Relaxed structures from a DFT study of the gas-phase oxidative addition RhCl3 + NH3 → RhH(NH2)Cl3

They can include metastable forms and fragments. Learned potentials proposed many of the starting structures.

A free molecule (3 Cl, 3 H, 1 N and 1 Rh atoms, triplet), relaxed in ωB97X-D3(BJ):
8
pbc="F F F"
Rh 0.396 0.289 0.478
Cl -0.613 -1.156 1.893
Cl 1.232 1.605 2.03
Cl 1.435 1.272 -1.271
H -0.818 1.141 0.344
N -0.382 -0.853 -0.901
H -1.016 -1.617 -0.68
H -0.235 -0.682 -1.893

A free molecule (3 Cl, 3 H, 1 N and 1 Rh atoms, singlet), relaxed in ωB97X-D3(BJ):
8
pbc="F F F"
Rh 0.322 0.562 -0.245
Cl 1.656 -0.927 -1.3
Cl 1.622 2.309 -0.528
Cl -1.42 1.688 0.655
H 0.922 0.275 1.085
N -0.831 -1.009 0.04
H -1.724 -0.949 0.524
H -0.546 -1.949 -0.231

The reactants' complex (3 Cl, 3 H, 1 N and 1 Rh atoms, singlet), relaxed in ωB97X-D3(BJ):
8
pbc="F F F"
Rh 1.022 -0.089 0.442
Cl 0.472 -2.017 1.516
Cl 0.062 1.276 1.88
Cl 1.839 1.529 -0.932
N -0.633 -0.175 -0.607
H -1.314 0.417 -0.129
H -0.469 0.194 -1.543
H -0.98 -1.133 -0.628
